Relaxed structures from a DFT study of a free-standing (0001) film of 8 cation layers cut from α (corundum, R-3c) Al2O3; indexed on a 4.8 × 4.8 × 13.0 Å cell, with 1 × (O replaced by 2 Cl) on each face per 20 Å² cell

They can include metastable forms, forms that only their symmetry keeps from distorting, and reference structures, such as a clean host or a free molecule. Many lattices were held, and may come from another functional. Learned potentials proposed many of the starting structures, and made any amorphous part.

A film (16 Al, 4 Cl and 22 O atoms), relaxed in r2SCAN+rVV10:
42
Lattice="4.7496 0 0 2.3748 4.1133 0 0 0 35.2" pbc="T T F"
Cl 6.415 4.108 7.025
Al 6.524 4.035 9.101
Cl 4.012 4.034 9.293
O 1.571 2.614 10.108
O 3.856 1.29 10.154
Al 4.776 2.584 10.957
Al 2.42 1.445 11.281
O 5.532 1.445 12.219
O 3.312 2.764 12.191
O 5.431 4.009 12.196
Al 4.734 0.008 13.025
Al 4.743 2.776 13.542
O 4.015 1.28 14.35
O 1.443 0.013 14.38
O 6.394 2.874 14.355
Al 2.369 1.389 15.198
Al 4.748 0.021 15.679
O 3.1 0.131 16.518
O 0.914 1.394 16.52
O 3.096 2.649 16.52
Al 4.744 2.764 17.361
Al 2.37 1.392 17.839
O 4.015 1.503 18.681
O 6.202 2.765 18.682
O 4.02 4.021 18.678
Al 4.747 0.023 19.521
Al 4.748 2.761 20.002
O 5.477 1.27 20.82
O 3.1 2.875 20.845
O 3.29 0.017 20.85
Al 2.359 1.397 21.658
Al 0.002 0.004 22.175
O 1.654 0.151 23.009
O 3.906 1.414 22.981
O 1.635 2.608 23.004
Al 4.725 2.832 23.919
Al 2.542 1.329 24.243
O 5.577 3.998 25.045
O 3.289 2.681 25.092
Cl 0.904 1.392 25.908
Al 2.159 3.568 26.099
Cl 2.041 3.51 28.175
